Relaxed structures: Pa-3 RuS2(100) on P42/nmc HfO2(001)

2 cells of RuS2(100) on 5 of HfO2(001), with [01-1] along [120]; the film is strained by +0.3% and +0.3% in the plane and +0.0% along its normal. The learned potential PET-MAD placed the film on the substrate, for up to three pairs of terminations. DFT then relaxed up to 6 Å on each side of the interface, with the rest of the substrate held and the rest of the film rigid, and the same atoms of each slab alone.

The interface (35 Hf, 70 O, 32 Ru and 64 S atoms), relaxed in r2SCAN+rVV10:
201
Lattice="3.5642 7.1284 0 -7.1284 3.5642 0 0 0 53.76" pbc="T T F"
O -5.373 3.572 6.928
O -1.809 3.572 6.928
O 1.755 3.572 6.928
O -1.809 7.136 6.928
O 1.755 7.136 6.928
Hf -1.805 1.789 7.872
Hf -5.369 5.354 7.872
Hf -1.805 5.354 7.872
Hf 1.76 5.354 7.872
Hf -1.805 8.918 7.872
O -0.022 1.791 8.805
O -3.586 5.355 8.805
O -0.022 5.355 8.805
O -3.586 8.92 8.805
O -0.022 8.92 8.805
O -5.367 3.571 9.537
O -1.803 3.571 9.537
O 1.761 3.571 9.537
O -1.803 7.135 9.537
O 1.761 7.135 9.537
Hf -3.588 3.565 10.51
Hf -0.024 3.565 10.51
Hf -3.588 7.129 10.51
Hf -0.024 7.129 10.51
Hf 3.541 7.129 10.51
O -0.004 1.783 11.508
O -3.569 5.347 11.508
O -0.004 5.347 11.508
O -3.569 8.911 11.508
O -0.004 8.911 11.508
O -5.345 3.564 12.106
O -1.78 3.564 12.106
O -5.345 7.129 12.106
O -1.78 7.129 12.106
O 1.784 7.129 12.106
Hf -1.782 1.782 13.12
Hf -5.346 5.346 13.12
Hf -1.782 5.346 13.12
Hf 1.782 5.346 13.12
Hf -1.782 8.911 13.12
O -3.564 1.782 14.158
O 0 1.782 14.158
O -3.564 5.346 14.158
O 0 5.346 14.158
O -3.564 8.911 14.158
O -5.346 3.564 14.658
O -1.782 3.564 14.658
O 1.782 3.564 14.658
O -1.782 7.128 14.658
O 1.782 7.128 14.658
Hf 0 0 15.696
Hf -3.564 3.564 15.696
Hf 0 3.564 15.696
Hf -3.564 7.128 15.696
Hf 0 7.128 15.696
O -3.564 1.782 16.734
O 0 1.782 16.734
O -3.564 5.346 16.734
O 0 5.346 16.734
O -3.564 8.911 16.734
O -5.346 3.564 17.234
O -1.782 3.564 17.234
O 1.782 3.564 17.234
O -1.782 7.128 17.234
O 1.782 7.128 17.234
Hf -1.782 1.782 18.272
Hf -5.346 5.346 18.272
Hf -1.782 5.346 18.272
Hf 1.782 5.346 18.272
Hf -1.782 8.911 18.272
O -3.565 9.052 19.229
O -3.573 1.902 19.299
O -0.007 1.865 19.293
O -0.003 5.343 19.3
O -3.55 5.473 19.294
O -1.753 7.179 19.812
O 1.739 7.184 19.788
O -5.323 3.719 19.925
O 1.825 3.675 19.901
O -1.8 3.644 19.982
Hf 3.513 7.126 20.784
Hf 0.053 3.628 20.89
Hf -3.48 7.128 20.878
Hf -0.002 7.098 20.859
Hf -3.58 3.524 20.981
O -3.094 8.974 21.622
O 0.017 1.775 21.874
O -3.7 5.388 21.93
O -0.02 5.387 21.875
O 0.044 8.824 21.885
O 1.873 7.005 22.388
O -1.876 7.004 22.517
O 1.555 3.655 22.565
O -1.894 3.575 22.748
O -5.026 3.538 22.786
Hf -1.674 1.658 23.434
Hf -5.505 5.364 23.443
Hf -1.842 8.801 23.433
Hf 1.426 5.411 23.564
Hf -2.266 5.351 23.683
O -3.742 8.778 23.968
O 0.032 1.085 24.441
O 0.293 8.409 24.426
O -0.493 5.63 24.512
O -4.013 6.081 24.547
S -3.047 3.934 25.944
S 0.058 3.416 25.979
S 2.169 5.817 26.01
S -1.787 8.877 26.052
Ru -3.122 1.741 26.588
Ru -6.684 3.564 26.586
Ru -1.222 5.257 26.582
Ru -4.828 7.02 26.571
S -4.746 4.803 27.149
S -2.547 7.145 27.13
S -0.812 1.85 27.168
S 0.593 6.593 27.2
S -3.787 2.156 28.715
S 1.536 3.931 28.681
S -1.643 4.529 28.706
S -3.403 9.874 28.694
Ru -0.346 2.65 29.344
Ru -3.905 4.426 29.335
Ru -2.116 7.991 29.331
Ru 1.444 6.209 29.35
S -2.201 1.352 29.985
S -6.175 4.348 29.97
S -0.83 6.126 29.977
S -3.99 6.704 29.957
S 0.073 3.446 31.517
S -3.095 4.029 31.514
S 2.251 5.811 31.514
S -1.709 8.793 31.517
Ru -3.004 1.759 32.142
Ru -6.567 3.538 32.143
Ru -1.22 5.32 32.143
Ru -4.786 7.106 32.142
S -0.731 1.849 32.772
S -4.692 4.833 32.77
S 0.654 6.615 32.77
S -2.513 7.195 32.772
S -3.8 2.16 34.325
S 1.546 3.942 34.325
S -1.622 4.521 34.323
S -3.404 9.867 34.323
Ru -0.325 2.648 34.952
Ru -3.893 4.429 34.952
Ru 1.453 6.211 34.952
Ru -2.107 7.994 34.952
S -2.201 1.355 35.58
S -6.166 4.337 35.58
S -0.819 6.119 35.58
S -3.983 6.702 35.58
S 0.073 3.446 37.136
S -3.095 4.029 37.132
S 2.251 5.811 37.132
S -1.709 8.793 37.136
Ru -3.004 1.759 37.761
Ru -6.567 3.538 37.762
Ru -1.22 5.32 37.762
Ru -4.786 7.106 37.761
S -0.731 1.849 38.391
S -4.692 4.833 38.388
S 0.654 6.615 38.388
S -2.513 7.195 38.391
S -3.8 2.16 39.943
S 1.546 3.942 39.943
S -1.622 4.521 39.941
S -3.404 9.867 39.941
Ru -0.325 2.648 40.571
Ru -3.893 4.429 40.571
Ru 1.453 6.211 40.571
Ru -2.107 7.994 40.571
S -2.201 1.355 41.198
S -6.166 4.337 41.198
S -0.819 6.119 41.198
S -3.983 6.702 41.198
S 0.072 3.456 42.743
S -3.086 4.02 42.742
S 2.261 5.802 42.742
S -1.71 8.802 42.743
Ru -2.998 1.742 43.379
Ru -6.57 3.547 43.381
Ru -1.223 5.329 43.381
Ru -4.78 7.088 43.379
S -0.751 1.844 44.016
S -4.709 4.816 44.015
S 0.637 6.598 44.015
S -2.533 7.19 44.016
S -3.875 2.127 45.586
S 1.471 3.909 45.586
S -1.693 4.49 45.586
S -3.475 9.836 45.586
Ru -0.42 2.57 46.08
Ru -4.008 4.423 46.08
Ru 1.338 6.205 46.08
Ru -2.202 7.917 46.08
S -2.258 1.326 46.773
S -6.225 4.321 46.773
S -0.878 6.103 46.773
S -4.04 6.672 46.773

The strained slab of Pa-3 RuS2(100) alone (32 Ru and 64 S atoms), relaxed in r2SCAN+rVV10:
96
Lattice="3.5642 7.1284 0 -7.1284 3.5642 0 0 0 34.56" pbc="T T F"
S 0.016 3.452 6.867
S -3.143 4.019 6.867
S 2.204 5.801 6.867
S -1.766 8.798 6.866
Ru -3.135 1.769 7.559
Ru -6.674 3.474 7.56
Ru -1.328 5.257 7.56
Ru -4.918 7.115 7.559
S -0.813 1.835 8.061
S -4.776 4.814 8.061
S 0.57 6.596 8.061
S -2.595 7.182 8.061
S -3.839 2.163 9.621
S 1.507 3.945 9.622
S -1.654 4.519 9.623
S -3.436 9.865 9.623
Ru -0.356 2.649 10.262
Ru -3.923 4.438 10.261
Ru 1.423 6.22 10.261
Ru -2.138 7.995 10.262
S -2.225 1.357 10.898
S -6.192 4.351 10.899
S -0.846 6.133 10.899
S -4.007 6.704 10.898
S 0.055 3.455 12.44
S -3.113 4.037 12.437
S 2.233 5.819 12.437
S -1.727 8.801 12.44
Ru -3.022 1.768 13.065
Ru -6.585 3.547 13.066
Ru -1.239 5.329 13.066
Ru -4.804 7.114 13.065
S -0.749 1.857 13.695
S -4.711 4.842 13.693
S 0.635 6.624 13.693
S -2.531 7.204 13.695
S -3.818 2.169 15.248
S 1.528 3.951 15.248
S -1.64 4.53 15.246
S -3.422 9.876 15.246
Ru -0.344 2.656 15.875
Ru -3.911 4.438 15.875
Ru 1.435 6.22 15.875
Ru -2.126 8.003 15.875
S -2.219 1.364 16.503
S -6.184 4.345 16.503
S -0.838 6.127 16.503
S -4.002 6.71 16.503
S 0.055 3.455 18.059
S -3.113 4.037 18.055
S 2.233 5.819 18.055
S -1.727 8.801 18.059
Ru -3.022 1.768 18.684
Ru -6.585 3.547 18.685
Ru -1.239 5.329 18.685
Ru -4.804 7.114 18.684
S -0.749 1.857 19.314
S -4.711 4.842 19.311
S 0.635 6.624 19.311
S -2.531 7.204 19.314
S -3.818 2.169 20.866
S 1.528 3.951 20.866
S -1.64 4.53 20.864
S -3.422 9.876 20.864
Ru -0.344 2.656 21.494
Ru -3.911 4.438 21.494
Ru 1.435 6.22 21.494
Ru -2.126 8.003 21.494
S -2.219 1.364 22.121
S -6.184 4.345 22.121
S -0.838 6.127 22.121
S -4.002 6.71 22.121
S 0.054 3.464 23.666
S -3.104 4.029 23.665
S 2.242 5.811 23.665
S -1.729 8.811 23.666
Ru -3.016 1.751 24.303
Ru -6.588 3.556 24.304
Ru -1.242 5.338 24.304
Ru -4.798 7.097 24.303
S -0.769 1.852 24.939
S -4.728 4.824 24.938
S 0.619 6.607 24.938
S -2.551 7.199 24.939
S -3.893 2.136 26.509
S 1.453 3.918 26.509
S -1.712 4.498 26.509
S -3.494 9.845 26.509
Ru -0.438 2.579 27.003
Ru -4.027 4.432 27.003
Ru 1.319 6.214 27.003
Ru -2.22 7.925 27.003
S -2.276 1.335 27.696
S -6.243 4.33 27.696
S -0.897 6.112 27.696
S -4.058 6.681 27.696
